Relaxed surfaces of Lu3NiRh2 (P4/mmm)

Miller indices refer to the conventional cell with roughly a = 3.3 Å, c = 10.3 Å. A slab's termination, or an adsorbate's site, needn't be the most stable one. Unless it was free, the lattice is the bulk crystal's, which may come from another functional.

A (103) slab (12 Lu, 4 Ni and 8 Rh atoms), relaxed in RPBE:
24
Lattice="3.3578 0 0 0 14.3842 0 0 0 22.4705" pbc="T T F"
Lu 0 0.124 7.593
Lu 0 4.985 7.635
Lu 0 9.767 7.623
Rh 1.679 7.355 7.818
Ni 1.679 2.51 7.871
Rh 1.679 12.184 7.867
Ni 1.679 0.176 9.893
Lu 0 2.525 10.015
Rh 1.679 4.923 9.954
Rh 1.679 9.771 10.005
Lu 0 7.371 10.058
Lu 0 12.16 10.085
Lu 0 0.149 12.386
Lu 0 4.937 12.412
Rh 1.679 2.538 12.466
Rh 1.679 7.385 12.516
Lu 0 9.783 12.455
Ni 1.679 12.132 12.577
Rh 1.679 0.124 14.603
Ni 1.679 9.798 14.6
Rh 1.679 4.953 14.653
Lu 0 2.542 14.847
Lu 0 7.323 14.835
Lu 0 12.185 14.878

A (103) slab with O added as an adsorbate (24 Lu, 8 Ni, 1 O and 16 Rh atoms), relaxed in RPBE with the first 24 atoms held:
49
Lattice="6.7155 0 0 0 14.3842 0 0 0 22.4705" pbc="T T F"
Lu 0 0.124 6.343
Lu 3.358 0.124 6.343
Lu 0 4.985 6.385
Lu 3.358 4.985 6.385
Lu 0 9.767 6.373
Lu 3.358 9.767 6.373
Ni 1.679 2.51 6.621
Ni 5.037 2.51 6.621
Rh 1.679 7.355 6.568
Rh 5.037 7.355 6.568
Rh 1.679 12.184 6.617
Rh 5.037 12.184 6.617
Ni 1.679 0.176 8.643
Ni 5.037 0.176 8.643
Rh 1.679 4.923 8.704
Rh 5.037 4.923 8.704
Lu 0 2.525 8.765
Lu 3.358 2.525 8.765
Lu 0 7.371 8.808
Lu 3.358 7.371 8.808
Rh 1.679 9.771 8.755
Rh 5.037 9.771 8.755
Lu 0 12.16 8.835
Lu 3.358 12.16 8.835
Lu 3.366 0.133 11.156
Lu 6.707 0.133 11.156
Rh 1.679 2.537 11.213
Rh 5.037 2.538 11.213
Lu 0.002 4.936 11.163
Lu 3.356 4.936 11.163
Lu 0.001 9.781 11.206
Lu 3.357 9.781 11.206
Ni 1.679 12.166 11.242
Rh 1.679 7.417 11.321
Rh 5.037 7.378 11.273
Ni 5.037 12.121 11.323
Rh 1.679 0.191 13.331
Ni 5.037 9.742 13.295
Rh 5.037 0.178 13.388
Rh 1.679 4.929 13.412
Rh 5.037 4.925 13.407
Ni 1.679 9.572 13.414
Lu 3.36 2.538 13.622
Lu 6.713 2.538 13.622
Lu 3.366 7.27 13.618
Lu 6.707 7.27 13.618
Lu 0.04 12.147 13.732
Lu 3.318 12.147 13.732
O 1.679 11.108 14.56

A (103) slab with O added as an adsorbate (24 Lu, 8 Ni, 1 O and 16 Rh atoms), relaxed in RPBE with the first 24 atoms held:
49
Lattice="6.7155 0 0 0 14.3842 0 0 0 22.4705" pbc="T T F"
Lu 0 0.124 6.343
Lu 3.358 0.124 6.343
Lu 0 4.985 6.385
Lu 3.358 4.985 6.385
Lu 0 9.767 6.373
Lu 3.358 9.767 6.373
Ni 1.679 2.51 6.621
Ni 5.037 2.51 6.621
Rh 1.679 7.355 6.568
Rh 5.037 7.355 6.568
Rh 1.679 12.184 6.617
Rh 5.037 12.184 6.617
Ni 1.679 0.176 8.643
Ni 5.037 0.176 8.643
Rh 1.679 4.923 8.704
Rh 5.037 4.923 8.704
Lu 0 2.525 8.765
Lu 3.358 2.525 8.765
Lu 0 7.371 8.808
Lu 3.358 7.371 8.808
Rh 1.679 9.771 8.755
Rh 5.037 9.771 8.755
Lu 0 12.16 8.835
Lu 3.358 12.16 8.835
Lu 0 0.141 11.134
Lu 3.358 0.176 11.139
Rh 1.678 2.545 11.231
Rh 5.037 2.545 11.231
Lu 3.358 4.927 11.168
Lu 0 4.963 11.171
Lu 3.358 9.783 11.179
Rh 1.675 7.384 11.277
Rh 5.041 7.384 11.277
Lu 0 9.778 11.277
Ni 1.663 12.164 11.312
Ni 5.052 12.164 11.312
Rh 1.635 0.142 13.355
Rh 5.081 0.142 13.355
Rh 1.64 4.94 13.411
Rh 5.076 4.94 13.411
Ni 2.089 9.784 13.509
Ni 4.626 9.784 13.509
Lu 0 2.55 13.631
Lu 3.358 2.553 13.628
Lu 3.358 7.199 13.621
Lu 0 7.475 13.601
O 0 9.775 13.602
Lu 0 12.064 13.641
Lu 3.358 12.321 13.648

A (103) slab with CO added as an adsorbate (1 C, 24 Lu, 8 Ni, 1 O and 16 Rh atoms), relaxed in RPBE with the first 24 atoms held:
50
Lattice="6.7155 0 0 0 14.3842 0 0 0 22.4705" pbc="T T F"
Lu 0 0.124 6.343
Lu 3.358 0.124 6.343
Lu 0 4.985 6.385
Lu 3.358 4.985 6.385
Lu 0 9.767 6.373
Lu 3.358 9.767 6.373
Ni 1.679 2.51 6.621
Ni 5.037 2.51 6.621
Rh 1.679 7.355 6.568
Rh 5.037 7.355 6.568
Rh 1.679 12.184 6.617
Rh 5.037 12.184 6.617
Ni 1.679 0.176 8.643
Ni 5.037 0.176 8.643
Rh 1.679 4.923 8.704
Rh 5.037 4.923 8.704
Lu 0 2.525 8.765
Lu 3.358 2.525 8.765
Lu 0 7.371 8.808
Lu 3.358 7.371 8.808
Rh 1.679 9.771 8.755
Rh 5.037 9.771 8.755
Lu 0 12.16 8.835
Lu 3.358 12.16 8.835
Lu 0.001 0.161 11.117
Lu 3.359 0.151 11.116
Lu 3.358 4.937 11.139
Rh 1.683 2.531 11.213
Rh 5.034 2.531 11.213
Lu 0.001 4.925 11.153
Lu 3.359 9.794 11.183
Rh 1.681 7.39 11.306
Rh 5.035 7.391 11.307
Lu 0.002 9.752 11.317
Ni 1.654 12.147 11.32
Ni 5.063 12.148 11.318
Rh 1.674 0.154 13.338
Rh 5.043 0.155 13.338
Rh 1.715 4.879 13.39
Rh 5.001 4.878 13.39
Ni 1.846 9.836 13.458
Ni 4.879 9.829 13.454
Lu 0.001 2.548 13.626
Lu 3.359 2.51 13.622
Lu 3.359 7.279 13.587
Lu 0.002 12.258 13.641
Lu 3.359 12.26 13.629
Lu 0 7.132 13.692
C 0.004 9.799 14.088
O 0.014 8.884 15.04

A (103) slab with CO added as an adsorbate (1 C, 24 Lu, 8 Ni, 1 O and 16 Rh atoms), relaxed in RPBE with the first 24 atoms held:
50
Lattice="6.7155 0 0 0 14.3842 0 0 0 22.4705" pbc="T T F"
Lu 0 0.124 6.343
Lu 3.358 0.124 6.343
Lu 0 4.985 6.385
Lu 3.358 4.985 6.385
Lu 0 9.767 6.373
Lu 3.358 9.767 6.373
Ni 1.679 2.51 6.621
Ni 5.037 2.51 6.621
Rh 1.679 7.355 6.568
Rh 5.037 7.355 6.568
Rh 1.679 12.184 6.617
Rh 5.037 12.184 6.617
Ni 1.679 0.176 8.643
Ni 5.037 0.176 8.643
Rh 1.679 4.923 8.704
Rh 5.037 4.923 8.704
Lu 0 2.525 8.765
Lu 3.358 2.525 8.765
Lu 0 7.371 8.808
Lu 3.358 7.371 8.808
Rh 1.679 9.771 8.755
Rh 5.037 9.771 8.755
Lu 0 12.16 8.835
Lu 3.358 12.16 8.835
Lu 0.003 0.133 11.144
Lu 3.354 0.133 11.144
Rh 1.679 2.529 11.229
Rh 5.036 2.53 11.231
Lu 0.001 4.945 11.168
Lu 3.356 4.945 11.168
Lu 3.368 9.777 11.189
Lu 6.704 9.777 11.189
Rh 1.678 7.432 11.328
Rh 5.036 7.384 11.287
Ni 5.036 12.126 11.341
Ni 1.679 12.069 11.399
Ni 5.036 9.777 13.326
Rh 1.679 0.101 13.363
Rh 5.036 0.115 13.357
Rh 1.679 4.943 13.407
Rh 5.036 4.933 13.409
Ni 1.678 9.723 13.506
Lu 0.003 2.535 13.617
Lu 3.354 2.535 13.617
Lu 3.368 7.302 13.629
Lu 6.704 7.301 13.629
Lu 3.367 12.17 13.656
Lu 6.705 12.17 13.656
C 1.67 9.669 15.26
O 1.664 9.668 16.44

A (103) slab with CO added as an adsorbate (1 C, 24 Lu, 8 Ni, 1 O and 16 Rh atoms), relaxed in RPBE with the first 24 atoms held:
50
Lattice="6.7155 0 0 0 14.3842 0 0 0 22.4705" pbc="T T F"
Lu 0 0.124 6.343
Lu 3.358 0.124 6.343
Lu 0 4.985 6.385
Lu 3.358 4.985 6.385
Lu 0 9.767 6.373
Lu 3.358 9.767 6.373
Ni 1.679 2.51 6.621
Ni 5.037 2.51 6.621
Rh 1.679 7.355 6.568
Rh 5.037 7.355 6.568
Rh 1.679 12.184 6.617
Rh 5.037 12.184 6.617
Ni 1.679 0.176 8.643
Ni 5.037 0.176 8.643
Rh 1.679 4.923 8.704
Rh 5.037 4.923 8.704
Lu 0 2.525 8.765
Lu 3.358 2.525 8.765
Lu 0 7.371 8.808
Lu 3.358 7.371 8.808
Rh 1.679 9.771 8.755
Rh 5.037 9.771 8.755
Lu 0 12.16 8.835
Lu 3.358 12.16 8.835
Lu 3.358 0.131 11.126
Lu 0 0.158 11.13
Rh 1.683 2.533 11.223
Rh 5.033 2.533 11.223
Lu 0 4.927 11.155
Lu 3.358 4.952 11.154
Lu 0 9.776 11.156
Rh 1.681 7.41 11.318
Rh 5.034 7.41 11.318
Lu 3.358 9.776 11.251
Ni 1.688 12.107 11.363
Ni 5.027 12.107 11.363
Rh 1.7 0.131 13.347
Rh 5.015 0.131 13.347
Rh 1.71 4.916 13.4
Rh 5.005 4.916 13.4
Ni 1.359 9.747 13.481
Ni 5.356 9.747 13.481
Lu 0 2.543 13.626
Lu 3.358 2.525 13.618
Lu 0 7.157 13.646
Lu 3.358 7.317 13.625
Lu 3.358 12.169 13.652
Lu 0 12.296 13.657
C 0 9.729 14.831
O 0 9.684 16.042

A (103) slab with C added as an adsorbate (1 C, 24 Lu, 8 Ni and 16 Rh atoms), relaxed in RPBE with the first 24 atoms held:
49
Lattice="6.7155 0 0 0 14.3842 0 0 0 22.4705" pbc="T T F"
Lu 0 0.124 6.343
Lu 3.358 0.124 6.343
Lu 0 4.985 6.385
Lu 3.358 4.985 6.385
Lu 0 9.767 6.373
Lu 3.358 9.767 6.373
Ni 1.679 2.51 6.621
Ni 5.037 2.51 6.621
Rh 1.679 7.355 6.568
Rh 5.037 7.355 6.568
Rh 1.679 12.184 6.617
Rh 5.037 12.184 6.617
Ni 1.679 0.176 8.643
Ni 5.037 0.176 8.643
Rh 1.679 4.923 8.704
Rh 5.037 4.923 8.704
Lu 0 2.525 8.765
Lu 3.358 2.525 8.765
Lu 0 7.371 8.808
Lu 3.358 7.371 8.808
Rh 1.679 9.771 8.755
Rh 5.037 9.771 8.755
Lu 0 12.16 8.835
Lu 3.358 12.16 8.835
Lu 0 0.141 11.134
Lu 3.358 0.137 11.134
Rh 1.678 2.525 11.225
Rh 5.037 2.525 11.225
Lu 0 4.936 11.169
Lu 3.358 4.937 11.166
Lu 3.358 9.776 11.188
Rh 1.692 7.378 11.284
Rh 5.024 7.378 11.284
Lu 0 9.77 11.262
Ni 1.69 12.14 11.325
Ni 5.025 12.14 11.325
Rh 1.686 0.117 13.352
Rh 5.029 0.117 13.352
Rh 1.685 4.909 13.411
Rh 5.03 4.909 13.411
Ni 1.81 9.717 13.465
Ni 4.905 9.717 13.465
Lu 0 2.525 13.619
Lu 3.358 2.524 13.618
Lu 3.358 7.273 13.642
Lu 0 7.258 13.656
Lu 0 12.212 13.673
Lu 3.358 12.178 13.66
C 0 9.74 13.759

A (103) slab with CH3 added as an adsorbate (1 C, 3 H, 24 Lu, 8 Ni and 16 Rh atoms), relaxed in RPBE with the first 24 atoms held:
52
Lattice="6.7155 0 0 0 14.3842 0 0 0 22.4705" pbc="T T F"
Lu 0 0.124 6.343
Lu 3.358 0.124 6.343
Lu 0 4.985 6.385
Lu 3.358 4.985 6.385
Lu 0 9.767 6.373
Lu 3.358 9.767 6.373
Ni 1.679 2.51 6.621
Ni 5.037 2.51 6.621
Rh 1.679 7.355 6.568
Rh 5.037 7.355 6.568
Rh 1.679 12.184 6.617
Rh 5.037 12.184 6.617
Ni 1.679 0.176 8.643
Ni 5.037 0.176 8.643
Rh 1.679 4.923 8.704
Rh 5.037 4.923 8.704
Lu 0 2.525 8.765
Lu 3.358 2.525 8.765
Lu 0 7.371 8.808
Lu 3.358 7.371 8.808
Rh 1.679 9.771 8.755
Rh 5.037 9.771 8.755
Lu 0 12.16 8.835
Lu 3.358 12.16 8.835
Lu 0.004 0.143 11.146
Lu 3.354 0.143 11.146
Rh 1.679 2.534 11.223
Rh 5.037 2.539 11.226
Lu 3.36 4.953 11.174
Lu 6.713 4.953 11.174
Lu 0.002 9.773 11.216
Lu 3.356 9.773 11.216
Rh 1.679 7.396 11.28
Rh 5.037 7.391 11.278
Ni 5.037 12.13 11.322
Ni 1.679 12.072 11.391
Ni 5.037 9.813 13.342
Rh 1.679 0.125 13.371
Rh 5.037 0.134 13.36
Rh 1.679 4.951 13.395
Rh 5.037 4.957 13.417
Ni 1.679 9.791 13.487
Lu 0.001 2.554 13.612
Lu 3.356 2.554 13.612
Lu 0.024 7.356 13.635
Lu 3.334 7.356 13.635
Lu 3.364 12.186 13.64
Lu 6.709 12.186 13.64
C 1.679 8.67 15.336
H 0.804 8.18 15.826
H 2.553 8.18 15.826
H 1.679 9.675 15.795

A (103) slab with CH3 added as an adsorbate (1 C, 3 H, 24 Lu, 8 Ni and 16 Rh atoms), relaxed in RPBE with the first 24 atoms held:
52
Lattice="6.7155 0 0 0 14.3842 0 0 0 22.4705" pbc="T T F"
Lu 0 0.124 6.343
Lu 3.358 0.124 6.343
Lu 0 4.985 6.385
Lu 3.358 4.985 6.385
Lu 0 9.767 6.373
Lu 3.358 9.767 6.373
Ni 1.679 2.51 6.621
Ni 5.037 2.51 6.621
Rh 1.679 7.355 6.568
Rh 5.037 7.355 6.568
Rh 1.679 12.184 6.617
Rh 5.037 12.184 6.617
Ni 1.679 0.176 8.643
Ni 5.037 0.176 8.643
Rh 1.679 4.923 8.704
Rh 5.037 4.923 8.704
Lu 0 2.525 8.765
Lu 3.358 2.525 8.765
Lu 0 7.371 8.808
Lu 3.358 7.371 8.808
Rh 1.679 9.771 8.755
Rh 5.037 9.771 8.755
Lu 0 12.16 8.835
Lu 3.358 12.16 8.835
Lu 0.002 0.15 11.139
Lu 3.356 0.15 11.139
Rh 5.037 2.532 11.222
Lu 3.36 4.941 11.171
Lu 6.713 4.941 11.171
Lu 3.359 9.775 11.208
Lu 6.714 9.775 11.208
Rh 1.679 2.581 11.26
Rh 1.679 7.38 11.28
Rh 5.037 7.388 11.269
Ni 1.679 12.133 11.32
Ni 5.037 12.135 11.321
Ni 1.679 9.79 13.331
Rh 1.679 0.102 13.357
Rh 5.037 0.1 13.355
Rh 5.037 4.931 13.385
Ni 5.037 9.77 13.351
Rh 1.679 4.866 13.496
Lu 3.36 2.519 13.618
Lu 6.713 2.519 13.618
Lu 0.014 7.316 13.613
Lu 3.344 7.316 13.613
Lu 0 12.163 13.63
Lu 3.357 12.163 13.63
C 1.679 6.158 15.42
H 0.805 6.697 15.856
H 2.553 6.697 15.856
H 1.679 5.204 15.969

A (103) slab with N added as an adsorbate (24 Lu, 1 N, 8 Ni and 16 Rh atoms), relaxed in RPBE with the first 24 atoms held:
49
Lattice="6.7155 0 0 0 14.3842 0 0 0 22.4705" pbc="T T F"
Lu 0 0.124 6.343
Lu 3.358 0.124 6.343
Lu 0 4.985 6.385
Lu 3.358 4.985 6.385
Lu 0 9.767 6.373
Lu 3.358 9.767 6.373
Ni 1.679 2.51 6.621
Ni 5.037 2.51 6.621
Rh 1.679 7.355 6.568
Rh 5.037 7.355 6.568
Rh 1.679 12.184 6.617
Rh 5.037 12.184 6.617
Ni 1.679 0.176 8.643
Ni 5.037 0.176 8.643
Rh 1.679 4.923 8.704
Rh 5.037 4.923 8.704
Lu 0 2.525 8.765
Lu 3.358 2.525 8.765
Lu 0 7.371 8.808
Lu 3.358 7.371 8.808
Rh 1.679 9.771 8.755
Rh 5.037 9.771 8.755
Lu 0 12.16 8.835
Lu 3.358 12.16 8.835
Lu 0 0.138 11.143
Lu 3.358 0.164 11.144
Rh 1.676 2.543 11.229
Rh 5.04 2.543 11.229
Lu 3.358 4.934 11.177
Lu 0 4.961 11.182
Lu 3.358 9.784 11.201
Rh 1.691 7.377 11.267
Rh 5.025 7.377 11.267
Lu 0 9.779 11.273
Ni 1.69 12.167 11.31
Ni 5.026 12.167 11.31
Rh 1.657 0.131 13.355
Rh 5.059 0.131 13.355
Rh 1.662 4.939 13.414
Rh 5.054 4.939 13.414
Ni 1.948 9.782 13.493
Ni 4.768 9.782 13.493
Lu 0 2.546 13.623
Lu 3.358 2.547 13.621
Lu 3.358 7.269 13.621
Lu 0 7.465 13.615
N 0 9.774 13.614
Lu 0 12.072 13.663
Lu 3.358 12.249 13.656
